Relaxed structures from a DFT study of an O vacancy near the interface of amorphous Al2O3 on amorphous InGa3Zn2O8

They can include metastable forms and reference structures, such as a clean host or a free molecule. Learned potentials proposed many of the starting structures, and made any amorphous part.

A periodic cell (Al52Ga30In10O157Zn20, charge +1, net moment 1 μB), relaxed in HSE06:
269
Lattice="11 0 0 0 11 0 0 0 25.3497" pbc="T T T"
Ga 8.379 3.967 0.233
O 7.873 9.375 0.21
O 0.27 9.895 0.273
In 2.493 3.9 0.46
O 5.561 7.198 0.603
Zn 7.585 0.33 0.737
Zn 3.571 0.681 0.69
Ga 9.582 9.081 0.928
Ga 5.523 5.237 0.96
Ga 3.447 7.343 0.995
O 3.674 5.47 1.123
O 5.779 3.18 1.205
O 8.964 5.499 1.156
O 1.523 7.721 1.172
In 10.995 6.191 1.255
O 8.956 2.855 1.588
O 0.325 0.982 1.741
O 2.96 2.291 1.686
Zn 10.903 2.865 1.67
O 3.282 10.098 1.731
Zn 1.429 9.71 1.894
O 8.974 10.544 2.137
O 6.275 0.349 2.185
O 0.777 4.456 2.316
O 9.873 7.803 2.319
Ga 6.032 2.089 2.622
O 5.978 5.54 2.774
Zn 8.301 6.42 2.776
O 3.942 7.812 2.757
O 7.232 8.012 3.045
Ga 10.275 0.378 3.155
Zn 8.671 3.662 3.286
Ga 5.614 7.305 3.369
Ga 3.844 9.863 3.45
Ga 2.825 2.013 3.473
In 7.277 10.01 3.474
O 0.368 9.838 3.592
O 0.931 6.718 3.841
O 7.273 2.438 3.934
O 4.646 2.543 3.86
Zn 4.776 4.581 3.905
Ga 10.704 8.08 3.959
O 2.863 0.342 4.125
Ga 1.264 4.809 4.069
O 9.991 1.852 4.273
O 8.673 5.239 4.3
Zn 2.78 7.132 4.284
O 5.413 9.727 4.38
O 1.757 2.954 4.58
O 3.097 5.217 4.646
O 8.632 10.676 4.932
O 2.948 8.904 5.007
Zn 1.599 10.333 5.125
Ga 8.293 1.516 5.212
O 5.15 7.213 5.173
Ga 5.468 2.453 5.568
O 5.896 4.259 5.611
O 10.011 8.015 5.622
O 0.511 4.704 5.803
Zn 10.678 2.92 5.876
Ga 4.595 8.841 5.974
O 6.628 1.144 6.102
In 7.792 4.983 6.211
Zn 4.787 5.846 6.421
O 8.733 2.856 6.492
In 2.418 3.858 6.524
Zn 10.734 6.336 6.59
O 4.035 2.446 6.737
In 9.102 9.571 6.697
O 0.569 10.298 6.696
O 4.52 10.439 6.979
O 7.08 9.175 7.221
O 0.941 2.479 7.446
Ga 6.289 10.814 7.378
O 9.177 5.716 7.468
O 1.313 7.075 7.465
O 3.597 5.088 7.727
O 6.296 6.004 7.655
Zn 1.475 0.603 7.782
O 4.206 8.047 7.776
Ga 0.844 8.761 7.789
O 8.855 0.261 8.074
Ga 4.431 1.924 8.447
In 8.03 2.213 8.477
O 10.096 8.849 8.465
O 6.114 1.167 8.69
Zn 2.859 6.702 8.686
Ga 3.846 9.787 8.659
In 6.163 7.824 8.773
O 3.138 0.742 8.888
O 2.026 9.535 8.913
Ga 5.448 4.83 8.952
O 7.115 3.985 9.067
Ga 0.36 2.753 9.22
Zn 8.765 5.129 9.242
O 9.635 3.215 9.518
O 4.481 3.303 9.649
O 5.465 9.704 9.617
O 0.253 0.884 9.694
O 1.604 3.966 9.831
Ga 9.594 10.943 9.774
Ga 9.477 7.914 9.913
O 4.844 6.298 9.951
O 7.762 7.312 9.968
Zn 1.921 0.072 10.375
O 10.045 6.244 10.367
Zn 6.283 0.244 10.562
O 8.213 1.001 10.558
O 2.078 6.937 10.612
Ga 3.073 3.361 10.822
O 9.8 9.482 10.972
In 0.729 5.428 11.165
O 2.952 9.816 11.356
O 2.445 1.776 11.545
In 9.134 2.588 11.651
Zn 7.839 6.316 11.76
Ga 4.442 6.364 11.751
Ga 2.168 8.289 11.89
O 10.97 3.558 11.974
O 3.553 4.675 12.036
O 5.329 1.012 12.078
O 8.212 4.446 12.139
O 6.069 6.913 12.41
Zn 3.687 0.149 12.542
O 10.318 1.127 12.837
Ga 1.101 1.565 12.843
Ga 9.849 9.104 12.821
O 3.485 7.473 12.941
O 8.478 7.876 12.94
O 0.618 8.322 13.011
O 0.626 5.648 13.294
Ga 6.2 1.831 13.436
O 1.989 0.087 13.547
Ga 6.728 8.258 13.546
O 8.042 2.107 13.616
O 5.999 3.648 13.684
Al 0.051 4.058 13.685
Zn 4.122 4.12 13.758
Al 7.837 4.079 13.826
O 6.565 10.05 13.813
O 1.292 2.878 14.086
Al 0.682 7.05 14.302
O 9.717 10.054 14.391
Ga 9.457 0.979 14.577
O 9.558 4.014 14.608
O 7.539 5.617 14.732
Al 3.758 7.495 14.743
O 4.209 5.709 14.993
O 5.543 1.344 15.148
O 5.739 7.624 15.066
O 3.368 9.273 15.113
Al 2.016 10.472 15.17
O 2.109 6.808 15.271
O 10.286 7.292 15.324
Al 6.516 10.823 15.364
O 3.321 3.429 15.5
Al 5.907 5.785 15.547
Al 8.682 6.547 15.818
O 8.108 0.407 15.92
O 10.568 1.924 15.914
Al 1.485 2.528 15.853
Al 2.598 5.139 15.878
Al 9.94 9.013 15.857
O 2.31 0.96 16.059
O 0.908 4.3 16.149
O 8.266 8.298 16.128
O 0.666 9.666 16.062
Al 4.839 2.711 16.158
Al 9.876 3.599 16.394
O 5.864 4.134 16.447
O 5.789 9.789 16.572
Al 4.116 9.352 16.725
Al 6.594 8.146 16.841
O 8.171 2.956 16.961
O 9.091 5.233 16.985
O 6.825 6.34 17.023
O 4.221 7.676 17.138
Al 7.357 4.537 17.37
Al 8.081 1.29 17.456
O 2.728 5.328 17.627
O 2.968 10.204 17.646
O 4.385 1.984 17.664
O 1.648 2.538 17.817
Al 1.2 9.627 17.784
Al 2.78 1.035 17.911
O 10.437 3.502 18.215
Al 1.251 4.372 18.187
Al 2.98 6.989 18.155
O 10.3 9.108 18.219
O 6.637 0.711 18.306
O 1.531 7.978 18.261
O 9.47 0.869 18.476
Al 0.045 1.832 18.543
O 6.956 8.613 18.531
O 0.981 0.201 18.616
O 0.221 5.806 18.569
Al 9.624 5.098 18.906
Al 10.871 7.489 18.995
Al 5.23 1.629 19.193
O 9.047 6.848 19.271
Al 6.49 10.197 19.347
Al 9.595 10.324 19.349
O 3.519 0.943 19.666
Al 7.462 7.393 19.706
O 3.55 6.79 19.809
O 4.91 9.383 19.798
O 1.891 4.285 20.044
O 6.054 6.303 19.974
O 6.086 3.024 20.106
O 8.075 10.175 20.212
O 0.55 1.889 20.271
Al 1.074 0.152 20.493
O 5.854 0.564 20.601
O 9.813 4.686 20.64
Al 4.952 7.753 20.582
O 2.205 9.742 20.615
Al 6.008 4.711 20.714
O 0.297 7.505 20.705
Al 3.852 10.492 20.687
Al 2.942 5.489 20.812
O 10.528 10.338 20.809
Al 1.358 3.059 21.226
O 6.807 8.224 21.258
O 4.341 4.577 21.431
Al 6.668 1.902 21.463
Al 0.117 5.826 21.524
Al 1.828 8.158 21.56
O 3.756 8.209 21.884
Al 7.786 9.574 21.857
O 8.33 2.353 21.993
O 7.238 4.879 22.042
O 1.882 6.269 21.96
Al 8.95 4.228 22.143
O 1.106 0.392 22.286
O 2.717 2.462 22.271
O 0.456 4.013 22.377
O 4.014 10.966 22.471
Al 10.739 10.185 22.616
Al 4.154 3.37 22.721
O 9.821 6.045 22.718
O 9.224 9.055 22.728
O 7.189 0.037 22.822
O 5.683 2.48 22.831
Al 2.562 0.829 23.056
O 0.931 8.835 23.05
O 5.115 6.373 23.299
Al 8.51 1.327 23.456
Al 6.68 5.771 23.48
Al 4.3 7.865 23.497
Al 5.467 10.832 23.516
Al 9.344 7.472 23.554
O 10.022 0.474 23.869
O 9.308 3.811 23.945
O 7.675 7.118 24.045
O 5.546 9.113 23.966
Al 0.079 3.967 24.069
O 4.088 3.467 24.461
O 2.982 8.027 24.633
O 2.143 0.553 24.703
O 7.56 1.878 24.842
Al 5.757 2.58 24.789
Al 1.138 8.392 24.791
O 5.148 0.855 24.895
O 6.694 4.598 24.853
O 0.962 5.151 25.005
O 10.36 7.695 24.983
Al 6.671 8.215 25.041
O 0.54 2.591 25.066
Al 0.433 0.753 25.231

A periodic cell (Al52Ga30In10O157Zn20), relaxed in HSE06:
269
Lattice="11 0 0 0 11 0 0 0 25.3497" pbc="T T T"
Ga 8.357 3.935 0.213
O 7.85 9.359 0.223
O 0.263 9.893 0.267
In 2.504 3.898 0.405
Zn 7.524 0.306 0.699
Zn 3.571 0.688 0.672
O 5.592 7.186 0.702
Ga 5.523 5.235 0.949
Ga 9.568 9.08 0.92
Ga 3.424 7.329 0.982
O 3.666 5.462 1.121
O 8.929 5.486 1.145
O 5.767 3.185 1.197
In 10.959 6.184 1.229
O 1.496 7.71 1.174
O 8.968 2.857 1.591
Zn 10.916 2.879 1.646
O 0.323 0.991 1.722
O 2.949 2.308 1.674
O 3.266 10.126 1.743
Zn 1.424 9.691 1.878
O 8.966 10.538 2.138
O 6.269 0.355 2.192
O 0.73 4.481 2.335
O 9.861 7.797 2.323
Ga 6.034 2.099 2.614
O 3.915 7.82 2.749
O 5.973 5.518 2.782
Zn 8.288 6.418 2.766
Ga 10.275 0.386 3.125
O 7.23 8.005 3.095
Zn 8.671 3.678 3.268
Ga 5.596 7.295 3.317
Ga 2.815 2.026 3.458
Ga 3.834 9.885 3.454
In 7.273 10.01 3.472
O 0.363 9.843 3.584
O 7.273 2.449 3.933
O 4.643 2.546 3.858
Zn 4.763 4.582 3.907
O 0.936 6.735 3.888
Ga 10.698 8.085 3.956
O 2.855 0.364 4.137
Ga 1.249 4.826 4.073
O 9.998 1.833 4.279
O 8.68 5.242 4.299
Zn 2.79 7.142 4.295
O 5.403 9.756 4.384
O 1.748 2.963 4.576
O 3.09 5.215 4.66
O 8.609 10.675 4.95
O 2.941 8.924 5.013
O 5.118 7.221 5.143
Zn 1.583 10.345 5.114
Ga 8.297 1.52 5.205
Ga 5.468 2.46 5.563
O 5.897 4.264 5.618
O 10.024 8.03 5.631
O 0.513 4.706 5.817
Zn 10.695 2.912 5.865
Ga 4.595 8.851 5.962
O 6.632 1.162 6.11
In 7.802 4.979 6.203
Zn 4.801 5.865 6.416
O 8.746 2.857 6.492
In 2.429 3.873 6.518
Zn 10.744 6.347 6.587
O 4.038 2.451 6.74
In 9.112 9.582 6.705
O 0.582 10.307 6.707
O 4.529 10.443 6.984
O 7.093 9.185 7.236
Ga 6.297 10.823 7.374
O 0.955 2.487 7.455
O 9.183 5.724 7.462
O 1.32 7.076 7.488
O 3.616 5.097 7.731
O 6.306 6.015 7.651
Zn 1.493 0.613 7.785
O 4.219 8.05 7.774
Ga 0.857 8.768 7.794
O 8.874 0.27 8.087
Ga 4.44 1.93 8.45
In 8.044 2.219 8.48
O 10.111 8.859 8.474
O 6.123 1.171 8.694
Zn 2.876 6.708 8.7
Ga 3.861 9.787 8.662
In 6.177 7.83 8.776
O 3.152 0.742 8.893
Ga 5.453 4.839 8.945
O 2.042 9.531 8.925
O 7.125 3.993 9.063
Ga 0.375 2.757 9.23
Zn 8.782 5.136 9.234
O 9.648 3.222 9.528
O 5.476 9.705 9.626
O 0.27 0.887 9.706
O 4.491 3.309 9.651
O 1.619 3.97 9.847
Ga 9.609 10.951 9.79
Ga 9.498 7.922 9.923
O 4.862 6.304 9.96
O 7.785 7.314 9.963
Zn 1.94 0.063 10.384
O 10.071 6.248 10.361
Zn 6.294 0.247 10.566
O 8.223 1.01 10.566
O 2.121 6.931 10.644
Ga 3.092 3.364 10.838
O 9.816 9.486 10.987
In 0.745 5.429 11.177
O 2.986 9.813 11.365
O 2.456 1.775 11.542
In 9.145 2.593 11.672
Zn 7.86 6.317 11.75
Ga 4.458 6.372 11.765
Ga 2.219 8.286 11.927
O 10.986 3.55 11.993
O 5.335 1.036 12.071
O 3.583 4.674 12.051
O 8.231 4.46 12.159
O 6.097 6.919 12.401
Zn 3.7 0.159 12.553
O 10.323 1.109 12.833
Ga 1.104 1.568 12.838
Ga 9.88 9.1 12.84
O 8.515 7.862 12.942
O 3.523 7.463 12.989
O 0.65 8.319 13.017
O 0.627 5.647 13.293
Ga 6.21 1.875 13.414
O 1.991 0.088 13.536
Ga 6.761 8.244 13.542
O 8.053 2.107 13.616
O 6.029 3.682 13.689
Al 0.075 4.056 13.712
Al 7.848 4.108 13.85
Zn 4.161 4.164 13.787
O 6.585 10.041 13.775
O 1.318 2.87 14.085
Al 0.724 7.046 14.301
O 9.75 10.033 14.417
Ga 9.468 0.951 14.581
O 9.564 4.013 14.61
O 7.542 5.639 14.782
Al 3.788 7.496 14.834
O 5.555 1.376 15.12
O 4.271 5.713 15.052
O 5.806 7.632 15.091
O 3.392 9.302 15.089
Al 2.036 10.481 15.164
O 2.136 6.777 15.262
O 10.351 7.277 15.35
Al 6.509 10.855 15.304
O 3.361 3.434 15.505
Al 5.952 5.784 15.665
Al 8.776 6.5 15.793
O 8.105 0.362 15.907
O 10.574 1.905 15.891
Al 1.495 2.524 15.856
Al 2.622 5.128 15.896
Al 9.989 9.002 15.912
O 2.332 0.968 16.048
O 0.938 4.29 16.131
O 8.316 8.255 16.091
O 0.707 9.661 16.054
Al 4.867 2.721 16.181
Al 9.837 3.545 16.401
O 5.913 4.137 16.515
O 5.771 9.834 16.506
Al 6.636 8.259 16.72
Al 4.112 9.376 16.722
O 9.055 5.161 16.947
O 8.169 2.845 16.968
O 4.125 7.67 17.011
O 6.782 6.447 17.168
Al 8.07 1.188 17.479
Al 7.369 4.343 17.592
O 2.744 5.321 17.637
O 2.958 10.206 17.637
O 4.412 1.952 17.663
O 1.65 2.527 17.812
Al 1.208 9.622 17.787
Al 2.784 1.031 17.918
O 10.29 9.101 18.144
O 10.422 3.457 18.201
Al 1.274 4.35 18.198
Al 2.978 6.993 18.156
O 1.51 7.961 18.245
O 6.636 0.624 18.339
O 9.467 0.801 18.487
O 6.94 8.591 18.455
O 0.986 0.199 18.607
Al 0.032 1.8 18.551
O 0.228 5.75 18.563
Al 9.599 5.054 18.9
Al 7.333 6.899 18.896
Al 10.849 7.442 18.945
O 9.065 6.832 19.068
Al 5.235 1.56 19.211
Al 6.473 10.089 19.398
Al 9.555 10.242 19.358
O 3.51 0.93 19.665
O 4.826 9.362 19.668
O 3.583 6.809 19.788
O 1.943 4.261 20.025
O 6.052 2.93 20.139
O 6.088 6.427 20.066
O 8.056 10.078 20.238
O 0.553 1.886 20.27
Al 1.063 0.145 20.491
O 5.825 0.481 20.628
Al 6.126 4.705 20.565
O 9.826 4.708 20.646
Al 5.001 7.834 20.645
O 2.185 9.742 20.595
O 0.256 7.501 20.668
Al 3.857 10.466 20.676
Al 2.99 5.496 20.782
O 10.522 10.32 20.792
Al 1.383 3.06 21.21
O 4.414 4.603 21.387
Al 6.655 1.833 21.488
Al 0.108 5.829 21.508
Al 1.803 8.15 21.531
O 6.348 8.566 21.615
O 1.871 6.256 21.901
O 3.672 8.213 21.884
Al 7.691 9.571 21.897
O 8.325 2.35 21.982
O 7.232 4.876 22.027
Al 8.928 4.224 22.125
O 2.743 2.457 22.244
O 1.088 0.383 22.287
O 0.479 4.002 22.366
O 3.996 10.946 22.477
Al 10.704 10.171 22.6
Al 4.188 3.386 22.663
O 9.842 6.038 22.742
O 9.174 9.057 22.729
O 5.687 2.464 22.842
O 7.183 0.097 22.858
Al 2.555 0.83 23.037
O 0.888 8.814 23.035
Al 6.639 5.773 23.445
O 5.07 6.398 23.413
Al 8.512 1.358 23.463
Al 9.315 7.471 23.542
Al 4.28 7.918 23.48
Al 5.452 10.815 23.52
O 10.013 0.477 23.873
O 9.305 3.788 23.929
Al 0.072 3.974 24.044
O 7.646 7.11 24.038
O 5.449 9.152 24.139
O 4.085 3.482 24.418
O 2.95 8.023 24.634
O 2.141 0.564 24.692
Al 5.75 2.596 24.766
O 6.678 4.587 24.828
Al 1.115 8.384 24.776
O 5.158 0.868 24.901
O 7.568 1.911 24.863
O 0.951 5.152 24.999
O 10.328 7.698 24.983
O 0.543 2.6 25.051
Al 6.638 8.194 25.055
Al 0.427 0.755 25.209
